Relaxed point defects in Bi2OF4 (C2/c)

Each is one defect in a periodic cell, named by the atoms that it adds and removes. Nearby atoms may have rearranged, and its site needn't be the most stable one. Unless it was free, the lattice is the bulk crystal's, which may come from another functional.

One interstitial Bi atom (Bi21F40O10, charge +4, atomic moments summing to 0.9 μB), relaxed in r2SCAN+rVV10:
71
Lattice="-2.78 2.9728 -9.6504 8.3784 2.9728 -5.645 -4.6461 -8.9183 -4.5519" pbc="T T T"
O 0.553 -3.044 -18.588
F 1.07 -1.054 -17.183
O -0.499 -2.859 -16.06
Bi 4.652 4.517 -15.703
Bi -2.042 -4.327 -15.326
F 2.595 0.02 -15.061
F 2.045 -2.947 -15.038
F 0.105 0.885 -14.865
F -3.9 -2.973 -14.464
Bi 0.267 -1.624 -14.202
Bi -6.213 -4.649 -13.765
O -1.388 -3.053 -13.496
Bi 3.357 1.329 -13.222
F 3.755 3.844 -12.886
Bi -3.047 -1.599 -12.84
F 1.724 -0.197 -12.551
F 3.683 -2.394 -12.491
F 1.148 2.888 -12.493
F 1.112 -2.877 -12.422
F -0.849 -0.863 -12.221
Bi 5.841 4.715 -12.19
F -2.951 -5.011 -12.067
F -5.316 -6.004 -12.042
F -4.876 -2.943 -11.868
Bi -0.759 -4.104 -11.653
Bi -0.645 1.524 -11.707
O 4.2 -0.108 -11.415
F 3.041 2.078 -10.965
O -2.347 -2.783 -10.875
Bi 2.481 -1.502 -10.804
F 2.749 -3.887 -10.296
F 4.84 3.897 -10.274
Bi 5.131 1.532 -10.205
Bi -3.948 -4.327 -10.145
F 0.831 0.098 -10.036
F 0.25 2.962 -10.022
F 0.776 -6.025 -9.855
F 0.204 -2.902 -9.913
F -1.815 -5.128 -9.607
F 4.449 -2.111 -9.573
F -1.662 0.84 -9.586
F -3.697 -0.794 -9.418
F -3.824 -6.694 -9.316
Bi -1.615 -1.738 -9.022
F 3.443 2.74 -8.592
O 3.201 0.111 -8.427
Bi 1.57 -4.672 -8.255
O -3.245 -3.135 -8.295
Bi 1.202 1.489 -8.331
F 5.805 -0.045 -7.901
F 6.219 2.739 -7.898
F 1.969 -2.208 -7.713
Bi -5.036 -7.755 -7.626
F -0.23 -6.034 -7.361
F -0.697 -3.063 -7.353
F -0.222 0.01 -7.435
Bi 4.265 -1.894 -7.246
Bi 4.336 1.373 -7.013
F -2.753 -6.961 -6.861
F -2.821 -0.968 -6.687
Bi -2.509 -4.328 -6.559
O 2.23 0.543 -6.451
Bi 0.826 -1.338 -5.783
F 4.76 -0.161 -5.402
F 0.9 -3.708 -5.069
F -1.615 -3.027 -4.89
F -1.131 -0.195 -4.801
Bi 2.911 1.394 -4.167
O 1.358 -0.173 -3.84
F -0.015 -2.218 -2.474
O 0.493 0.014 -1.282

One interstitial Bi atom (Bi21F40O10, charge +2, atomic moments summing to 0.8 μB), loosely relaxed in r2SCAN+rVV10:
71
Lattice="-2.78 2.9728 -9.6504 8.3784 2.9728 -5.645 -4.6461 -8.9183 -4.5519" pbc="T T T"
O 0.552 -3.046 -18.571
F 1.042 -0.992 -17.189
O -0.474 -2.873 -16.06
Bi 4.632 4.543 -15.721
Bi -2.028 -4.333 -15.33
F 2.596 0.122 -15.114
F 2.037 -2.968 -15.044
F 0.067 0.82 -14.864
F -3.923 -3.021 -14.455
Bi 0.22 -1.628 -14.195
Bi -6.165 -4.678 -13.714
O -1.383 -3.109 -13.483
Bi 3.36 1.363 -13.227
F 3.733 3.847 -12.895
Bi -3.137 -1.578 -12.843
F 3.657 -2.33 -12.594
F 1.717 -0.21 -12.563
F 1.131 2.862 -12.513
F 1.11 -2.9 -12.415
F -0.868 -0.877 -12.228
Bi 5.879 4.643 -12.171
F -5.315 -6 -12.01
F -2.902 -5.125 -11.903
F -4.9 -3.067 -11.921
Bi -0.624 1.551 -11.676
Bi -0.795 -4.085 -11.611
O 4.187 -0.138 -11.458
O -2.411 -2.774 -10.863
F 2.994 2.041 -10.94
Bi 2.475 -1.524 -10.819
F 2.774 -3.894 -10.343
F 4.828 3.873 -10.347
Bi -4.003 -4.311 -10.115
Bi 4.97 1.361 -10.103
F 0.864 0.042 -10.004
F 0.281 2.929 -9.975
F 0.193 -2.815 -9.93
F 0.809 -5.97 -9.83
F 4.457 -2.137 -9.605
F -1.683 0.807 -9.588
F -1.878 -5.006 -9.354
F -3.73 -0.751 -9.405
F -3.831 -6.673 -9.336
Bi -1.65 -1.704 -9.001
O 3.437 0.299 -8.664
F 3.517 2.892 -8.631
O -3.307 -3.081 -8.292
Bi 1.389 1.336 -8.255
Bi 1.616 -4.659 -8.21
F 6.037 -0.434 -7.903
F 6.278 2.914 -7.866
F 1.965 -2.083 -7.828
Bi -5.017 -7.705 -7.591
F -0.235 -0.048 -7.488
F -0.729 -3.07 -7.387
F -0.182 -5.979 -7.334
Bi 4.243 -1.772 -7.31
Bi 4.356 1.508 -6.987
F -2.774 -6.933 -6.859
F -2.849 -0.974 -6.739
Bi -2.493 -4.359 -6.648
O 2.142 0.379 -6.324
Bi 0.813 -1.266 -5.737
F 4.728 -0.12 -5.406
F 0.885 -3.826 -5.105
F -1.656 -3.144 -4.88
F -1.058 0.016 -4.866
Bi 2.865 1.364 -4.286
O 1.345 -0.193 -3.779
F -0.023 -2.216 -2.486
O 0.529 0.001 -1.255

F in place of one Bi atom (Bi19F41O10, charge +2, atomic moments summing to 1.7 μB), loosely relaxed in r2SCAN+rVV10:
70
Lattice="-2.78 2.9728 -9.6504 8.3784 2.9728 -5.645 -4.6461 -8.9183 -4.5519" pbc="T T T"
O 0.538 -3.093 -18.625
F 0.705 -0.744 -16.704
O -0.442 -2.948 -16.111
Bi -2.056 -4.275 -15.364
F 2.078 -2.949 -15.04
F 2.575 0.004 -14.896
F -3.814 -2.846 -14.63
F -0.151 0.911 -14.452
Bi 0.163 -1.548 -14.444
F -6.772 -5.479 -13.749
O -1.392 -3.073 -13.571
Bi 3.086 -4.032 -13.406
Bi 3.571 1.276 -13.231
F 3.613 -1.928 -12.892
F 3.776 3.821 -12.921
Bi -3.072 -1.663 -12.82
F 1.195 -3.011 -12.591
F 0.954 3.004 -12.556
F -2.815 -5.088 -12.312
F 1.685 0.125 -12.294
Bi 5.929 4.484 -12.215
F -0.798 -0.963 -12.138
F -4.854 -2.735 -11.836
F -5.066 -6.358 -11.725
Bi -0.688 -4.259 -11.715
O 4.282 0.109 -11.44
Bi -0.149 1.133 -11.419
O -2.334 -2.869 -11.003
Bi 2.739 -1.374 -10.595
F 4.784 -2.202 -10.376
Bi -4.049 -4.154 -10.291
F 2.821 2.062 -10.179
F 4.761 3.784 -10.247
F 2.642 -3.66 -10.077
F 0.736 -6.004 -9.87
F 0.114 -3.053 -9.892
F -1.804 -5.096 -9.773
F 0.763 -0.074 -9.84
F -1.782 0.801 -9.774
F 0.375 2.574 -9.836
F -3.805 -0.858 -9.686
Bi 4.855 1.304 -9.583
F -3.778 -6.676 -9.444
Bi -1.611 -1.703 -9.136
O 3.406 -0.22 -8.835
O -3.229 -3.07 -8.439
Bi 1.681 -4.525 -8.287
Bi 1.439 1.563 -8.058
F 5.806 0.08 -7.763
F 6.568 2.978 -7.828
F 1.731 -2.018 -7.615
F 3.787 2.154 -7.575
F -0.21 -5.965 -7.457
F -0.22 -0.087 -7.464
F -0.696 -2.819 -7.306
F -2.775 -6.633 -7.19
F -2.686 -0.852 -7.061
Bi 3.885 -1.219 -6.891
Bi -2.44 -4.366 -6.457
Bi 7.002 1.341 -6.297
O 2.236 0.148 -6.155
Bi 0.549 -1.379 -5.828
F 0.89 -3.815 -5.362
F 4.944 0.252 -5.392
F -1.032 0.326 -4.894
F -1.637 -3.036 -4.745
Bi 3.204 1.639 -4.493
O 1.161 -0.028 -3.539
F -0.09 -2.263 -2.449
O 0.932 -0.096 -2.319

F in place of one Bi atom (Bi19F41O10, charge +4), loosely relaxed in r2SCAN+rVV10:
70
Lattice="-2.78 2.9728 -9.6504 8.3784 2.9728 -5.645 -4.6461 -8.9183 -4.5519" pbc="T T T"
F 1.374 -2.391 -18.599
O 0.192 -3.159 -18.283
F 0.484 -0.976 -16.497
Bi -2.517 -4.64 -15.472
O -0.825 -3.031 -15.331
F 2.666 -0.279 -15.011
F 0.165 1.04 -14.647
F 1.76 -3.164 -14.522
Bi 0.449 -1.238 -14.199
O -1.135 -3.051 -13.866
Bi 3.554 1.289 -13.473
Bi -2.973 -1.531 -12.964
F 3.664 -2.199 -12.59
F 1.12 3.034 -12.547
F 3.686 3.7 -12.523
F 1.776 -0.028 -12.434
F -0.907 -0.83 -12.251
F -2.954 -5.195 -12.215
F 1.298 -2.49 -11.905
F -4.741 -2.814 -11.762
Bi -0.452 -4.381 -11.707
Bi 5.735 4.61 -11.73
O 4.232 0.076 -11.628
Bi -0.777 1.714 -11.608
O -2.195 -2.94 -11.188
F -5.345 -5.358 -11.108
Bi 2.741 -1.278 -10.863
Bi -3.797 -4.205 -10.455
F 2.74 1.97 -10.376
F 1.02 -5.52 -10.262
F 4.778 -2.04 -10.311
F 4.689 3.586 -10.099
F -1.607 -5.202 -10.036
F 0.89 -0.465 -10.033
F 0.303 2.809 -10
F 0.055 -3.222 -9.808
F 2.629 -3.127 -9.802
F -3.724 -0.926 -9.756
F -1.774 0.742 -9.766
Bi 4.976 1.3 -9.654
F -3.711 -6.206 -9.442
Bi -1.553 -1.619 -9.158
O 3.255 -0.228 -9.063
O -3.228 -3.267 -8.64
Bi 1.59 1.249 -8.406
Bi 1.409 -4.315 -8.226
F 6.314 2.758 -8.131
F 5.664 0.041 -7.883
F 3.727 2.144 -7.841
Bi -4.832 -7.593 -7.559
F -0.078 -6.153 -7.594
F 1.733 -2.072 -7.621
F -0.213 -0.054 -7.563
F -0.724 -3 -7.393
F -2.723 -0.962 -7.234
F -2.659 -6.82 -7.078
Bi 3.97 -1.371 -7.095
Bi -2.423 -4.493 -6.493
O 2.317 0.163 -6.5
Bi 7.184 1.613 -6.315
Bi 0.632 -1.224 -5.747
F 4.82 -0.054 -5.411
F -1.011 -5.767 -5.086
F 0.997 -3.592 -5.104
F -1.124 0.206 -5.004
F -1.63 -3.09 -4.83
Bi 3.021 1.324 -4.642
O 1.347 0.019 -3.934
F -0.169 -2.248 -2.611
O 0.342 -0.002 -1.356

F in place of one Bi atom (Bi19F41O10, charge -2), loosely relaxed in r2SCAN+rVV10:
70
Lattice="-2.78 2.9728 -9.6504 8.3784 2.9728 -5.645 -4.6461 -8.9183 -4.5519" pbc="T T T"
O 0.575 -2.991 -18.5
F 0.717 -0.794 -16.701
O -0.459 -2.933 -16.034
Bi -2.096 -4.269 -15.393
F 2.047 -2.972 -15.037
F 2.62 -0.01 -15.011
F 0.029 0.921 -14.688
F -3.814 -2.844 -14.62
Bi 0.256 -1.61 -14.284
O -1.382 -3.089 -13.533
Bi 3.482 1.284 -13.335
F -6.67 -5.135 -13.156
F 3.739 3.845 -12.864
Bi -3.019 -1.672 -12.818
F 3.691 -2.144 -12.738
F 1.102 -2.93 -12.466
F 1.709 0.005 -12.519
F 1.098 3.02 -12.45
F -2.839 -5.072 -12.314
F -0.89 -0.832 -12.273
Bi 5.936 4.553 -12.085
F -4.823 -2.836 -11.863
F -5.039 -6.467 -11.675
Bi -0.665 -4.28 -11.692
O 4.207 0.122 -11.515
Bi -0.691 1.702 -11.539
O -2.306 -2.87 -10.984
Bi 2.576 -1.343 -10.754
Bi -3.979 -4.267 -10.314
F 2.773 2.103 -10.26
F 4.716 -2.054 -10.248
F 4.727 3.771 -10.209
F 0.916 -5.813 -9.958
F 2.616 -3.586 -9.974
F 0.717 0.015 -9.96
F 0.101 -3.042 -9.887
F 0.272 2.773 -9.878
F -1.789 -5.124 -9.785
F -3.773 -0.874 -9.696
F -1.842 0.81 -9.63
Bi 4.831 1.292 -9.61
F -3.716 -6.668 -9.452
Bi -1.638 -1.69 -9.075
O 3.264 -0.138 -8.939
O -3.267 -3.12 -8.43
Bi 1.433 1.434 -8.287
Bi 1.632 -4.457 -8.189
F 6.291 2.873 -8.003
F 5.717 0.09 -7.83
F 1.753 -2.055 -7.693
F 3.727 2.159 -7.681
Bi -4.836 -7.59 -7.553
F -0.172 -5.994 -7.464
F -0.183 -0.141 -7.468
F -0.764 -2.955 -7.356
Bi 3.929 -1.295 -7.087
F -2.721 -0.867 -7.092
F -2.713 -6.815 -7.048
Bi -2.558 -4.357 -6.454
O 2.276 0.15 -6.371
Bi 7.204 1.635 -6.316
Bi 0.695 -1.266 -5.66
F 4.785 -0.054 -5.349
F 0.928 -3.805 -5.241
F -1.064 0.157 -4.905
F -1.69 -3.026 -4.787
Bi 3.017 1.327 -4.518
O 1.388 -0.073 -3.824
F -0.128 -2.239 -2.555
O 0.373 -0.002 -1.368

F in place of one Bi atom (Bi19F41O10, charge -4), loosely relaxed in r2SCAN+rVV10:
70
Lattice="-2.78 2.9728 -9.6504 8.3784 2.9728 -5.645 -4.6461 -8.9183 -4.5519" pbc="T T T"
O 0.146 -3.266 -18.56
F 0.507 -0.668 -16.618
O -0.406 -2.937 -16.012
Bi -2.024 -4.319 -15.33
F 2.584 -0.08 -15.081
F 2.067 -2.929 -14.98
Bi 0.262 -1.532 -14.305
O -1.397 -2.949 -13.571
Bi 3.527 1.217 -13.352
Bi -3.018 -1.589 -12.832
F -2.837 -5.021 -12.592
F 3.658 -2.229 -12.58
F 1.747 -0.109 -12.56
F 1.102 -2.883 -12.477
F 1.059 2.996 -12.486
F 3.75 3.567 -12.473
Bi 6.009 4.925 -12.371
F -0.887 -0.776 -12.238
F -4.847 -2.716 -11.907
F -6.054 -5.118 -11.828
Bi -0.683 -4.283 -11.828
O 4.195 0.083 -11.54
Bi -0.769 1.722 -11.544
O -2.336 -2.887 -11.065
Bi 2.562 -1.38 -10.727
Bi -4.099 -4.342 -10.5
F 2.76 2.077 -10.375
F 0.766 -5.743 -10.185
F 4.751 -2.02 -10.204
F -1.824 -5.238 -10.07
F 0.711 -0.006 -10.073
F 2.717 -3.658 -10.018
F 0.109 -3.078 -9.981
F 0.155 2.713 -9.811
F 4.548 3.845 -9.816
F -3.799 -0.903 -9.729
F -1.883 0.781 -9.684
Bi 4.861 1.327 -9.677
Bi -1.68 -1.798 -9.138
F -3.657 -6.292 -8.976
O 3.311 -0.123 -8.974
O -3.302 -3.218 -8.491
Bi 1.511 1.368 -8.351
Bi 1.654 -4.604 -8.312
F 6.268 2.863 -8.068
F 5.723 0.071 -7.963
F 1.758 -1.929 -7.807
F 3.724 2.136 -7.75
F -0.105 -6.108 -7.568
F -0.198 -0.169 -7.584
Bi -4.917 -7.597 -7.529
F -0.775 -3.075 -7.453
F -2.708 -0.991 -7.189
Bi 3.906 -1.247 -7.097
F -2.66 -6.932 -6.855
F 0.245 2.138 -6.662
Bi -2.579 -4.421 -6.469
O 2.271 0.2 -6.39
Bi 7.137 1.675 -6.244
Bi 0.647 -1.202 -5.716
F 4.797 0.096 -5.403
F 0.941 -3.691 -5.23
F -1.013 -5.681 -5.021
F 2.815 -1.934 -4.996
F -1.69 -2.973 -4.901
F -1.101 0.135 -4.913
Bi 2.973 1.381 -4.46
O 1.308 0.003 -3.873
F -0.078 -2.146 -2.712
O 0.328 0.022 -1.321

F in place of one Bi atom (Bi19F41O10, charge +1, atomic moments summing to 0.8 μB), loosely relaxed in r2SCAN+rVV10:
70
Lattice="-2.78 2.9728 -9.6504 8.3784 2.9728 -5.645 -4.6461 -8.9183 -4.5519" pbc="T T T"
O 0.517 -3.086 -18.634
F 0.729 -0.775 -16.712
O -0.441 -2.945 -16.102
Bi -2.069 -4.285 -15.38
F 2.102 -2.991 -15.058
F 2.595 -0.001 -14.918
F -3.807 -2.851 -14.637
F -0.051 0.898 -14.532
Bi 0.222 -1.614 -14.395
F -6.756 -5.42 -13.651
O -1.368 -3.105 -13.567
Bi 3.546 1.284 -13.266
F 3.633 -1.973 -12.856
F 3.747 3.829 -12.909
Bi -3.038 -1.682 -12.838
F 1.212 -3.095 -12.592
F 0.996 3.021 -12.55
F -2.825 -5.095 -12.305
F 1.672 0.181 -12.326
F -0.794 -0.966 -12.2
Bi 5.931 4.506 -12.2
F -5.076 -6.398 -11.77
F -4.83 -2.768 -11.834
Bi -0.676 -4.271 -11.703
O 4.246 0.15 -11.46
Bi -0.298 1.253 -11.486
O -2.314 -2.869 -10.995
Bi 2.678 -1.346 -10.647
Bi -4.011 -4.177 -10.294
F 4.752 -2.116 -10.343
F 4.746 3.758 -10.271
F 2.798 2.091 -10.149
F 2.644 -3.605 -10.031
F 0.774 -5.966 -9.915
F 0.114 -3.05 -9.891
F 0.706 -0.04 -9.878
F 0.347 2.603 -9.882
F -1.795 -5.102 -9.75
F -3.796 -0.862 -9.716
F -1.82 0.832 -9.726
Bi 4.846 1.303 -9.57
F -3.749 -6.715 -9.514
Bi -1.597 -1.683 -9.118
O 3.336 -0.195 -8.85
O -3.223 -3.07 -8.431
Bi 1.681 -4.514 -8.269
Bi 1.421 1.527 -8.146
F 6.511 2.912 -7.914
Bi -5.148 -7.147 -7.765
F 5.805 0.063 -7.804
F 1.739 -2.033 -7.574
F 3.775 2.141 -7.566
F -0.177 -5.976 -7.472
F -0.188 -0.122 -7.428
F -0.705 -2.807 -7.287
F -2.751 -6.592 -7.228
F -2.696 -0.83 -7.108
Bi 3.875 -1.248 -6.931
Bi -2.48 -4.321 -6.452
Bi 7.003 1.345 -6.326
O 2.248 0.141 -6.146
Bi 0.593 -1.353 -5.74
F 4.949 0.245 -5.423
F 0.927 -3.817 -5.295
F -1.055 0.282 -4.926
F -1.64 -2.987 -4.755
Bi 3.169 1.592 -4.501
O 1.095 -0.045 -3.369
F -0.052 -2.293 -2.438
O 0.882 0.04 -2.039

F in place of one Bi atom (Bi19F41O10, charge -1, atomic moments summing to 0.8 μB), loosely relaxed in r2SCAN+rVV10:
70
Lattice="-2.78 2.9728 -9.6504 8.3784 2.9728 -5.645 -4.6461 -8.9183 -4.5519" pbc="T T T"
O 0.544 -3.052 -18.548
F 0.762 -0.798 -16.782
O -0.445 -2.928 -16.051
Bi -2.082 -4.256 -15.4
F 2.048 -3.029 -14.989
F 2.606 -0.001 -14.991
F 0.022 0.922 -14.654
F -3.811 -2.83 -14.615
Bi 0.25 -1.629 -14.295
O -1.375 -3.085 -13.533
F -6.701 -5.322 -13.44
Bi 3.487 1.292 -13.316
F 3.731 3.832 -12.859
F 3.67 -2.099 -12.775
Bi -3.011 -1.666 -12.827
F 1.108 -2.933 -12.467
F 1.673 0.08 -12.464
F 1.11 2.991 -12.445
F -2.838 -5.072 -12.316
F -0.871 -0.835 -12.256
Bi 5.937 4.535 -12.104
F -4.816 -2.806 -11.864
F -5.073 -6.408 -11.695
Bi -0.665 -4.292 -11.674
Bi -0.55 1.563 -11.56
O 4.199 0.132 -11.502
O -2.299 -2.866 -10.983
Bi 2.589 -1.337 -10.735
Bi -3.984 -4.225 -10.316
F 4.712 -2.063 -10.274
F 2.761 2.105 -10.219
F 4.725 3.765 -10.222
F 0.887 -5.855 -9.972
F 2.628 -3.61 -10.011
F 0.107 -3.054 -9.865
F 0.714 0.032 -9.946
F 0.267 2.727 -9.886
F -1.808 -5.152 -9.789
F -3.783 -0.849 -9.703
F -1.836 0.809 -9.69
Bi 4.819 1.303 -9.601
F -3.758 -6.678 -9.454
Bi -1.62 -1.69 -9.061
O 3.273 -0.152 -8.912
O -3.262 -3.096 -8.435
Bi 1.649 -4.461 -8.217
Bi 1.421 1.463 -8.245
F 6.375 2.856 -8.002
F 5.745 0.108 -7.796
F 3.741 2.157 -7.657
Bi -4.883 -7.463 -7.645
F 1.754 -2.063 -7.648
F -0.178 -6.002 -7.469
F -0.183 -0.121 -7.445
F -0.759 -2.932 -7.339
F -2.753 -6.758 -7.061
F -2.716 -0.858 -7.088
Bi 3.905 -1.307 -7.046
Bi -2.538 -4.333 -6.453
O 2.263 0.153 -6.314
Bi 7.106 1.503 -6.321
Bi 0.678 -1.265 -5.621
F 4.806 0.012 -5.347
F 0.932 -3.801 -5.224
F -1.067 0.221 -4.919
F -1.692 -3.019 -4.765
Bi 3.015 1.336 -4.477
O 1.33 -0.074 -3.736
F -0.102 -2.179 -2.524
O 0.448 -0.012 -1.391

F in place of one Bi atom (Bi19F41O10, charge -3, atomic moments summing to 0.9 μB), loosely relaxed in r2SCAN+rVV10:
70
Lattice="-2.78 2.9728 -9.6504 8.3784 2.9728 -5.645 -4.6461 -8.9183 -4.5519" pbc="T T T"
O 0.282 -3.171 -18.665
F 0.488 -0.623 -16.639
O -0.379 -2.931 -16.126
Bi -1.976 -4.31 -15.408
F 2.589 -0.093 -15.083
F 2.054 -3.02 -14.937
Bi 0.271 -1.525 -14.326
O -1.359 -2.974 -13.616
Bi 3.525 1.215 -13.365
Bi -2.998 -1.619 -12.868
F 3.723 3.669 -12.69
F -2.821 -5.03 -12.582
F 3.654 -2.204 -12.621
F 1.735 -0.091 -12.571
F 1.095 -2.861 -12.454
F 1.041 2.978 -12.428
F -0.864 -0.743 -12.311
Bi 6.122 4.918 -12.341
F -4.809 -2.715 -11.91
Bi -0.68 -4.288 -11.831
F -6.069 -5.068 -11.749
O 4.201 0.085 -11.547
Bi -0.756 1.674 -11.466
O -2.296 -2.884 -11.085
Bi 2.566 -1.359 -10.754
Bi -4.059 -4.306 -10.487
F 2.766 2.082 -10.4
F 4.745 -2.021 -10.215
F 0.786 -5.787 -10.149
F -1.83 -5.275 -10.072
F 2.708 -3.642 -10.054
F 0.692 0.018 -10.08
F 4.605 3.82 -9.951
F 0.103 -3.125 -9.941
F -3.812 -0.936 -9.747
Bi 4.86 1.326 -9.686
F 0.119 2.703 -9.743
F -1.907 0.747 -9.632
Bi -1.665 -1.785 -9.111
F -3.696 -6.371 -8.999
O 3.302 -0.122 -8.973
O -3.285 -3.212 -8.496
Bi 1.634 -4.515 -8.334
Bi 1.527 1.385 -8.345
F 6.3 2.799 -8.065
F 5.713 0.071 -7.944
F 1.731 -1.915 -7.8
F 3.741 2.139 -7.769
F -0.129 -6.057 -7.575
F -0.204 -0.182 -7.573
Bi -4.929 -7.552 -7.498
F -0.765 -3.052 -7.424
F -2.718 -0.976 -7.179
Bi 3.882 -1.238 -7.088
F -2.724 -6.926 -6.813
F 0.183 2.137 -6.701
Bi -2.566 -4.421 -6.455
O 2.246 0.214 -6.348
Bi 7.036 1.546 -6.275
Bi 0.634 -1.194 -5.688
F 4.784 0.113 -5.39
F 0.957 -3.707 -5.267
F -1.003 -5.712 -5.029
F 2.807 -1.93 -4.989
F -1.673 -2.979 -4.883
F -1.072 0.213 -4.919
Bi 2.949 1.35 -4.414
O 1.27 -0.032 -3.767
F -0.11 -2.166 -2.565
O 0.271 -0.005 -1.183

O in place of one Bi atom (Bi19F40O11, charge +1), loosely relaxed in r2SCAN+rVV10:
70
Lattice="-2.78 2.9728 -9.6504 8.3784 2.9728 -5.645 -4.6461 -8.9183 -4.5519" pbc="T T T"
O 0.941 -2.796 -18.608
F 0.664 -0.724 -16.625
O -0.399 -2.969 -16.164
Bi -2.05 -4.267 -15.434
F 2.052 -3.162 -14.992
F 2.606 -0.076 -14.907
F -3.79 -2.891 -14.615
F -0.012 0.957 -14.509
Bi 0.296 -1.652 -14.422
O -6.676 -5.262 -13.873
O -1.334 -3.131 -13.596
Bi 3.509 1.274 -13.309
F 3.85 3.836 -13.079
F 3.655 -2.098 -12.881
Bi -2.995 -1.703 -12.869
F 1.186 -3.05 -12.473
F 1.153 2.918 -12.504
F 1.574 0.248 -12.365
F -2.805 -5.1 -12.342
F -0.834 -0.835 -12.333
Bi 5.974 4.431 -12.175
F -4.778 -2.795 -11.877
F -5.036 -6.374 -11.736
Bi -0.633 -4.311 -11.709
Bi -0.395 1.396 -11.683
O 4.187 0.097 -11.53
O -2.249 -2.857 -11.02
Bi 2.594 -1.377 -10.717
F 4.708 -2.135 -10.37
F 4.768 3.697 -10.395
Bi -3.939 -4.205 -10.32
F 2.782 2.096 -10.214
F 1.083 -5.731 -9.87
F 0.14 -3.03 -9.885
F 0.638 -0.016 -9.946
F 0.266 2.64 -9.932
F -1.792 -5.169 -9.806
F -3.803 -0.907 -9.772
F 2.677 -3.452 -9.687
F -1.953 0.907 -9.579
Bi 4.822 1.266 -9.634
F -3.792 -6.672 -9.436
Bi -1.59 -1.664 -9.097
O 3.299 -0.217 -8.93
O -3.216 -3.069 -8.456
Bi 1.393 1.497 -8.257
Bi 1.408 -4.314 -8.076
F 6.486 2.805 -7.981
F 5.8 0.047 -7.839
Bi -4.944 -7.397 -7.7
F 3.809 2.124 -7.688
F 1.707 -1.988 -7.594
F -0.224 -5.975 -7.457
F -0.689 -3.005 -7.436
F -0.21 -0.081 -7.403
F -2.786 -6.743 -7.04
Bi 3.855 -1.279 -7.031
F -2.681 -0.881 -7.033
Bi -2.533 -4.367 -6.489
O 2.255 0.169 -6.267
Bi 6.927 1.307 -6.289
Bi 0.683 -1.228 -5.56
F 0.998 -3.857 -5.39
F 4.877 0.179 -5.448
F -1.083 0.283 -4.957
F -1.667 -3.055 -4.808
Bi 2.978 1.342 -4.433
O 1.295 -0.052 -3.663
F -0.055 -2.148 -2.368
O 0.388 0.342 -0.868

O in place of one Bi atom (Bi19F40O11, charge -1), loosely relaxed in r2SCAN+rVV10:
70
Lattice="-2.78 2.9728 -9.6504 8.3784 2.9728 -5.645 -4.6461 -8.9183 -4.5519" pbc="T T T"
O 0.618 -3.009 -18.696
F 0.837 -0.755 -16.926
O -0.38 -2.906 -16.136
Bi -2.023 -4.243 -15.464
F 2.038 -3.092 -14.96
F 2.612 -0.028 -15.02
F 0.052 0.941 -14.687
F -3.777 -2.834 -14.629
Bi 0.285 -1.627 -14.297
O -6.742 -5.43 -13.893
O -1.332 -3.08 -13.586
Bi 3.494 1.258 -13.339
F 3.753 3.877 -12.985
Bi -2.99 -1.676 -12.854
F 3.676 -2.128 -12.75
F 1.097 -2.867 -12.454
F 1.697 0.03 -12.501
F 1.126 2.917 -12.482
F -2.8 -5.056 -12.353
F -0.851 -0.797 -12.302
Bi 5.999 4.577 -12.202
F -4.779 -2.826 -11.905
F -5.074 -6.282 -11.709
Bi -0.659 -4.295 -11.68
O 4.218 0.135 -11.518
Bi -0.636 1.58 -11.488
O -2.271 -2.873 -11.01
Bi 2.592 -1.332 -10.761
Bi -3.972 -4.249 -10.357
F 4.743 3.742 -10.332
F 2.603 -3.608 -10.162
F 4.715 -2.025 -10.238
F 2.787 2.109 -10.231
F 0.856 -5.875 -10.013
F 0.711 0.031 -9.948
F 0.33 2.734 -9.894
F -1.817 -5.193 -9.846
F 0.095 -3.098 -9.841
F -3.807 -0.928 -9.752
F -1.868 0.742 -9.595
Bi 4.849 1.308 -9.631
F -3.779 -6.687 -9.383
Bi -1.615 -1.708 -9.057
O 3.259 -0.113 -8.913
O -3.252 -3.127 -8.438
Bi 1.742 -4.489 -8.309
Bi 1.493 1.455 -8.276
F 6.424 2.786 -7.985
F 5.767 0.076 -7.848
F 1.762 -2.044 -7.662
F 3.773 2.168 -7.688
Bi -4.885 -7.505 -7.578
F -0.155 -5.965 -7.492
F -0.18 -0.078 -7.424
F -0.777 -2.9 -7.301
Bi 3.903 -1.299 -7.076
F -2.728 -0.85 -7.12
F -2.744 -6.796 -6.987
Bi -2.527 -4.349 -6.448
O 2.267 0.168 -6.295
Bi 6.988 1.4 -6.252
Bi 0.681 -1.252 -5.625
F 4.847 0.092 -5.408
F 0.961 -3.788 -5.236
F -1.045 0.221 -4.9
F -1.668 -3.022 -4.769
Bi 2.993 1.31 -4.435
O 1.321 -0.092 -3.669
F -0.09 -2.15 -2.421
O 0.398 0.045 -1.026
